Relaxed structures: Sr3Ga3Si2SbO14

The amount of Cd in Sr3Ga3Si2SbO14 was varied, by putting it in place of one Ga atom in cells of 69 and 46 atoms. In each cell the atoms and the lattice relaxed.

Sr3Ga3Si2SbO14 (P321), relaxed in r2SCAN+D4:
{"group": "P321", "cell": {"a": 8.256, "c": 5.08}, "sites": [["Ga", "3f", 0, 0.7498, 0.5], ["O", "2d", "1/3", "2/3", 0.7811], ["O", "6g", 0.0932, 0.2226, 0.7707], ["O", "6g", 0.1681, 0.6958, 0.3337], ["Sb", "1a", 0, 0, 0], ["Si", "2d", "1/3", "2/3", 0.4668], ["Sr", "3e", 0, 0.4331, 0]]}

Cd substituting for Ga in Sr3Ga3Si2SbO14 (P321), 11.1% Cd, spin-polarized, relaxed in HSE06:
69
Lattice="8.283 -0.0208 5.1306 -4.1384 7.2171 5.0964 -4.1438 -7.2681 5.1635" pbc="T T T"
Sb 0.019 -0.064 0.084
Ga -2.061 -0.018 2.592
O -0.126 1.535 3.938
O -1.303 -0.945 3.979
O 1.472 -0.769 3.993
Sb 0.028 -0.039 5.126
Sr 3.642 -0.045 5.1
Sr -1.761 3.062 5.1
Sr -1.76 -3.134 5.174
O -2.688 -6.555 6.326
O -0.013 -4.804 6.325
O -0.117 -1.616 6.31
O 1.481 0.637 6.273
O -1.305 0.866 6.274
O 7.012 0.889 6.346
O -4.173 2.37 6.269
O 4.177 2.43 6.251
O -4.271 5.595 6.369
O -3.643 -3.857 6.814
O -3.219 -1.279 6.839
O 0.593 3.371 6.773
O 2.651 -2.277 6.899
O 5.025 -1.232 6.927
O -1.526 4.858 6.863
Si -4.168 -2.454 7.495
Si 0.006 4.754 7.462
Si 4.134 -2.446 7.585
Ga 1.091 1.807 7.618
Ga -3.134 -5.417 7.702
Ga 1.03 -1.853 7.715
Ga -2.073 -0.049 7.661
Ga -3.097 5.313 7.727
Si 4.172 2.394 7.844
Si -0.032 -4.805 7.924
Si -4.166 2.341 7.864
O -1.553 -4.947 8.545
O -3.252 1.134 8.493
O 5.077 1.201 8.53
O 2.682 2.191 8.504
O 4.744 3.786 8.511
O 0.531 -3.403 8.596
O -5.649 2.139 8.561
O -3.619 3.728 8.558
O 0.844 -5.961 8.666
O 3.917 -5.871 9.01
O -1.255 -0.946 9.039
O -0.092 1.592 8.99
O -4.162 -2.477 9.089
O -6.846 -0.774 9.143
O 1.47 -0.727 9.104
O 0.034 4.749 9.063
O 4.131 -2.481 9.179
O 2.765 6.151 9.347
Sb 0.025 0.034 10.179
Sr -1.772 3.181 10.185
Sr 2.323 -4.234 10.254
Sr -1.813 -3.078 10.266
Sr 3.595 -0.053 10.254
Sr -4.664 -0.01 10.293
Sr 2.346 3.973 10.299
O -1.371 1.017 11.14
O 1.439 0.717 11.375
O -0.21 -1.44 11.56
O 2.629 -2.233 11.949
O -3.301 -1.339 11.879
O 0.587 3.382 12.024
Ga 1.054 -1.88 12.85
Cd -1.824 -0.048 12.825
Ga 1.041 1.764 12.822

Cd substituting for Ga in Sr3Ga3Si2SbO14 (P321), 11.1% Cd, spin-polarized, relaxed in PBEsol:
69
Lattice="8.242 -0.0217 5.1328 -4.1159 7.1813 5.0941 -4.1229 -7.2368 5.1665" pbc="T T T"
Sb 0.015 -0.061 0.078
Ga -2.027 -0.018 2.591
O -0.16 1.54 3.928
O -1.292 -0.981 3.974
O 1.504 -0.75 3.991
Sr 3.647 -0.057 5.111
Sb 0.032 -0.041 5.127
Sr -1.764 3.057 5.094
Sr -1.761 -3.137 5.17
O 4.151 2.414 6.246
O -2.637 -6.558 6.34
O -0.007 -4.785 6.319
O -0.15 -1.628 6.319
O 1.51 0.607 6.286
O -1.296 0.898 6.278
O -4.144 2.361 6.261
O 6.986 0.931 6.359
O -4.296 5.558 6.383
O -3.621 -3.852 6.788
O -3.191 -1.269 6.818
O 0.586 3.335 6.751
O -1.535 4.831 6.842
O 2.631 -2.261 6.88
O 5.012 -1.222 6.909
Si -4.143 -2.446 7.492
Si 0.001 4.723 7.456
Si 4.116 -2.436 7.586
Ga 1.079 1.778 7.624
Ga -3.132 -5.41 7.697
Ga 1.016 -1.829 7.72
Ga -2.039 -0.053 7.662
Ga -3.094 5.302 7.728
Si 4.151 2.379 7.85
Si -0.035 -4.782 7.93
Si -4.138 2.329 7.867
O -3.214 1.128 8.516
O 2.661 2.167 8.534
O 4.715 3.777 8.537
O -1.56 -4.926 8.564
O 0.531 -3.379 8.621
O 5.065 1.19 8.556
O -5.621 2.114 8.585
O -3.608 3.723 8.584
O 0.839 -5.939 8.694
O 3.88 -5.806 9.027
O -1.241 -0.987 9.032
O -0.132 1.598 8.985
O -4.14 -2.471 9.097
O -6.777 -0.752 9.131
O 1.498 -0.698 9.093
O 0.037 4.725 9.068
O 4.114 -2.471 9.191
O 2.742 6.106 9.34
Sb 0.024 0.03 10.187
Sr -1.771 3.17 10.19
Sr 2.309 -4.195 10.259
Sr -1.808 -3.085 10.271
Sr 3.601 -0.052 10.257
Sr -4.623 -0.01 10.281
Sr 2.332 3.945 10.297
O -1.37 1.024 11.154
O 1.469 0.687 11.389
O -0.229 -1.476 11.552
O 2.612 -2.224 11.927
O -3.284 -1.342 11.851
O 0.588 3.352 12.001
Ga 1.044 -1.866 12.85
Cd -1.822 -0.058 12.827
Ga 1.036 1.739 12.827

Cd substituting for Ga in Sr3Ga3Si2SbO14 (P321), 11.1% Cd, spin-polarized, relaxed in r2SCAN:
69
Lattice="8.2628 -0.0211 5.1364 -4.1267 7.2011 5.0993 -4.1326 -7.2533 5.1681" pbc="T T T"
Sb 0.015 -0.064 0.083
Ga -2.044 -0.018 2.594
O -0.133 1.538 3.939
O -1.301 -0.955 3.982
O 1.485 -0.766 3.997
Sr 3.656 -0.051 5.11
Sb 0.031 -0.04 5.13
Sr -1.767 3.067 5.101
Sr -1.764 -3.141 5.176
O -2.666 -6.55 6.334
O -0.003 -4.792 6.327
O -0.122 -1.623 6.314
O 1.493 0.627 6.284
O -1.303 0.875 6.279
O -4.154 2.365 6.271
O 4.159 2.423 6.254
O 6.997 0.906 6.36
O -4.274 5.577 6.381
O -3.643 -3.857 6.816
O -3.195 -1.283 6.841
O 0.577 3.347 6.774
O 2.645 -2.256 6.905
O 5.029 -1.238 6.933
O -1.526 4.859 6.865
Si -4.155 -2.449 7.502
Si 0.005 4.736 7.467
Si 4.125 -2.441 7.596
Ga 1.086 1.791 7.627
Ga -3.132 -5.415 7.704
Ga 1.023 -1.838 7.724
Ga -2.056 -0.05 7.667
Ga -3.094 5.309 7.734
Si 4.16 2.387 7.85
Si -0.031 -4.791 7.929
Si -4.151 2.336 7.868
O -1.552 -4.949 8.55
O -3.223 1.141 8.503
O 5.079 1.205 8.54
O 2.675 2.167 8.519
O 4.717 3.785 8.521
O 0.519 -3.385 8.608
O -5.63 2.116 8.57
O -3.625 3.73 8.568
O 0.851 -5.937 8.68
O 3.907 -5.84 9.028
O -1.249 -0.961 9.039
O -0.103 1.597 8.996
O -4.152 -2.471 9.099
O -6.817 -0.771 9.145
O 1.481 -0.717 9.108
O 0.04 4.737 9.071
O 4.123 -2.477 9.193
O 2.743 6.137 9.365
Sb 0.023 0.035 10.189
Sr -1.78 3.184 10.199
Sr 2.32 -4.206 10.264
Sr -1.805 -3.091 10.277
Sr -4.634 -0.014 10.294
Sr 3.606 -0.049 10.264
Sr 2.332 3.953 10.307
O -1.382 1.013 11.143
O 1.448 0.713 11.388
O -0.211 -1.456 11.562
O -3.281 -1.354 11.877
O 2.625 -2.214 11.954
O 0.573 3.365 12.032
Cd -1.817 -0.054 12.835
Ga 1.04 1.753 12.836
Ga 1.05 -1.872 12.858

Cd substituting for Ga in Sr3Ga3Si2SbO14 (P321), 11.1% Cd, spin-polarized, relaxed in r2SCAN+D4:
69
Lattice="8.2337 -0.0209 5.1257 -4.1121 7.1761 5.0887 -4.1183 -7.2285 5.1574" pbc="T T T"
Sb 0.014 -0.062 0.082
Ga -2.032 -0.017 2.589
O -0.139 1.535 3.93
O -1.295 -0.958 3.973
O 1.486 -0.757 3.987
Sr 3.649 -0.05 5.099
Sb 0.032 -0.039 5.12
Sr -1.763 3.061 5.09
Sr -1.76 -3.135 5.165
O 4.143 2.416 6.241
O -2.65 -6.535 6.323
O -0.005 -4.775 6.314
O -0.129 -1.62 6.302
O 1.494 0.619 6.273
O -1.297 0.879 6.267
O 6.975 0.912 6.349
O -4.139 2.357 6.258
O -4.268 5.556 6.369
O -3.63 -3.847 6.796
O -3.18 -1.278 6.822
O 0.57 3.331 6.754
O -1.522 4.849 6.844
O 2.633 -2.244 6.886
O 5.016 -1.233 6.914
Si 0.005 4.719 7.448
Si -4.139 -2.441 7.483
Si 4.11 -2.433 7.578
Ga 1.079 1.781 7.612
Ga -3.123 -5.4 7.688
Ga 1.016 -1.827 7.709
Ga -2.044 -0.05 7.651
Ga -3.084 5.296 7.718
Si 4.144 2.379 7.836
Si -0.03 -4.775 7.915
Si -4.134 2.328 7.855
O -1.548 -4.938 8.539
O -3.207 1.137 8.49
O 5.064 1.201 8.527
O 2.662 2.157 8.507
O 4.697 3.776 8.509
O 0.516 -3.37 8.595
O -5.611 2.106 8.558
O -3.613 3.722 8.555
O 0.854 -5.917 8.666
O 3.888 -5.815 9.011
O -1.241 -0.967 9.018
O -0.112 1.594 8.977
O -4.138 -2.463 9.079
O -6.79 -0.763 9.123
O 1.482 -0.708 9.087
O 0.039 4.72 9.051
O 4.109 -2.469 9.174
O 2.726 6.115 9.347
Sr 2.311 -4.187 10.242
Sb 0.022 0.033 10.169
Sr 3.599 -0.049 10.242
Sr -1.775 3.177 10.178
Sr -1.8 -3.087 10.257
Sr -4.613 -0.014 10.273
Sr 2.321 3.936 10.286
O -1.384 1.01 11.119
O 1.447 0.706 11.368
O -0.215 -1.456 11.537
O -3.264 -1.352 11.847
O 2.615 -2.205 11.922
O 0.567 3.348 12.002
Ga 1.046 -1.864 12.83
Cd -1.809 -0.055 12.808
Ga 1.035 1.744 12.812

Cd substituting for Ga in Sr3Ga3Si2SbO14 (P321), 16.7% Cd, spin-polarized, relaxed in HSE06:
{"group": "C2", "cell": {"a": 14.53, "b": 8.269, "c": 10.309, "beta": 90.71}, "sites": [["Cd", "2a", 0, 0.2195, 0], ["Ga", "2b", 0, 0.2472, 0.5], ["Ga", "4c", 0.1265, 0.8781, 0.9974], ["Ga", "4c", 0.1288, 0.8692, 0.4946], ["O", "4c", 0.0495, 0.8275, 0.8614], ["O", "4c", 0.052, 0.8182, 0.358], ["O", "4c", 0.0653, 0.1496, 0.3694], ["O", "4c", 0.0691, 0.1702, 0.833], ["O", "4c", 0.083, 0.3889, 0.5805], ["O", "4c", 0.0915, 0.3989, 0.0891], ["O", "4c", 0.0974, 0.0292, 0.1236], ["O", "4c", 0.1091, 0.0093, 0.6276], ["O", "4c", 0.1557, 0.6774, 0.5812], ["O", "4c", 0.157, 0.6899, 0.0822], ["O", "4c", 0.1679, 0.4948, 0.3626], ["O", "4c", 0.1719, 0.5071, 0.8643], ["O", "4c", 0.2323, 0.9442, 0.914], ["O", "4c", 0.2383, 0.9257, 0.4155], ["Sb", "4c", 0.0024, 0.9959, 0.7429], ["Si", "4c", 0.1664, 0.4965, 0.5175], ["Si", "4c", 0.17, 0.5072, 0.0193], ["Sr", "4c", 0.0039, 0.5591, 0.7557], ["Sr", "4c", 0.2121, 0.2209, 0.2469], ["Sr", "4c", 0.2196, 0.2087, 0.7435]]}

Cd substituting for Ga in Sr3Ga3Si2SbO14 (P321), 16.7% Cd, spin-polarized, relaxed in PBEsol:
{"group": "C2", "cell": {"a": 14.457, "b": 8.229, "c": 10.313, "beta": 90.76}, "sites": [["Cd", "2a", 0, 0.2201, 0], ["Ga", "2b", 0, 0.2449, 0.5], ["Ga", "4c", 0.1253, 0.8781, 0.998], ["Ga", "4c", 0.1277, 0.8712, 0.4945], ["O", "4c", 0.0472, 0.8233, 0.8632], ["O", "4c", 0.0503, 0.8139, 0.359], ["O", "4c", 0.0684, 0.1483, 0.3709], ["O", "4c", 0.0696, 0.1722, 0.8334], ["O", "4c", 0.0827, 0.3879, 0.5826], ["O", "4c", 0.0918, 0.3977, 0.092], ["O", "4c", 0.1005, 0.0314, 0.1251], ["O", "4c", 0.1103, 0.0139, 0.6275], ["O", "4c", 0.155, 0.6791, 0.5835], ["O", "4c", 0.1573, 0.6902, 0.0845], ["O", "4c", 0.1676, 0.4956, 0.3618], ["O", "4c", 0.1719, 0.5057, 0.8639], ["O", "4c", 0.231, 0.9433, 0.9114], ["O", "4c", 0.2376, 0.9269, 0.4136], ["Sb", "4c", 0.0021, 0.9961, 0.7434], ["Si", "4c", 0.1662, 0.4972, 0.5176], ["Si", "4c", 0.1707, 0.5064, 0.0199], ["Sr", "4c", 0.0037, 0.5569, 0.7551], ["Sr", "4c", 0.2136, 0.2215, 0.2476], ["Sr", "4c", 0.2197, 0.2105, 0.7434]]}

Cd substituting for Ga in Sr3Ga3Si2SbO14 (P321), 16.7% Cd, spin-polarized, relaxed in r2SCAN:
{"group": "C2", "cell": {"a": 14.494, "b": 8.247, "c": 10.321, "beta": 90.74}, "sites": [["Cd", "2a", 0, 0.2194, 0], ["Ga", "2b", 0, 0.2462, 0.5], ["Ga", "4c", 0.1258, 0.878, 0.9979], ["Ga", "4c", 0.1282, 0.8705, 0.4945], ["O", "4c", 0.0486, 0.8262, 0.8624], ["O", "4c", 0.0517, 0.8165, 0.3582], ["O", "4c", 0.0667, 0.1487, 0.3708], ["O", "4c", 0.0685, 0.173, 0.8318], ["O", "4c", 0.0834, 0.3874, 0.581], ["O", "4c", 0.0928, 0.397, 0.0898], ["O", "4c", 0.0991, 0.0293, 0.1248], ["O", "4c", 0.1098, 0.0103, 0.6281], ["O", "4c", 0.1543, 0.678, 0.5816], ["O", "4c", 0.1564, 0.6894, 0.0824], ["O", "4c", 0.1671, 0.4955, 0.3622], ["O", "4c", 0.1724, 0.5054, 0.8642], ["O", "4c", 0.231, 0.9455, 0.9133], ["O", "4c", 0.2379, 0.928, 0.4158], ["Sb", "4c", 0.0022, 0.9961, 0.743], ["Si", "4c", 0.166, 0.497, 0.5171], ["Si", "4c", 0.1708, 0.5065, 0.0194], ["Sr", "4c", 0.0035, 0.5568, 0.7555], ["Sr", "4c", 0.2134, 0.2213, 0.2476], ["Sr", "4c", 0.2198, 0.211, 0.7435]]}

Cd substituting for Ga in Sr3Ga3Si2SbO14 (P321), 16.7% Cd, spin-polarized, relaxed in r2SCAN+D4:
{"group": "C2", "cell": {"a": 14.442, "b": 8.218, "c": 10.299, "beta": 90.73}, "sites": [["Cd", "2a", 0, 0.2191, 0], ["Ga", "2b", 0, 0.2457, 0.5], ["Ga", "4c", 0.1255, 0.8778, 0.9982], ["Ga", "4c", 0.1279, 0.871, 0.4945], ["O", "4c", 0.0481, 0.8258, 0.8628], ["O", "4c", 0.0512, 0.8157, 0.3584], ["O", "4c", 0.0673, 0.148, 0.3712], ["O", "4c", 0.0684, 0.1742, 0.8315], ["O", "4c", 0.0833, 0.387, 0.5815], ["O", "4c", 0.0929, 0.3961, 0.0901], ["O", "4c", 0.0994, 0.0299, 0.1249], ["O", "4c", 0.1101, 0.0111, 0.6284], ["O", "4c", 0.154, 0.6784, 0.5821], ["O", "4c", 0.1562, 0.6893, 0.083], ["O", "4c", 0.1669, 0.4956, 0.3622], ["O", "4c", 0.1727, 0.5054, 0.8642], ["O", "4c", 0.2306, 0.9455, 0.9128], ["O", "4c", 0.2376, 0.9285, 0.4154], ["Sb", "4c", 0.0021, 0.9962, 0.743], ["Si", "4c", 0.166, 0.4972, 0.5173], ["Si", "4c", 0.1709, 0.5063, 0.0196], ["Sr", "4c", 0.0034, 0.5561, 0.7556], ["Sr", "4c", 0.2139, 0.2211, 0.2477], ["Sr", "4c", 0.2201, 0.2114, 0.7434]]}
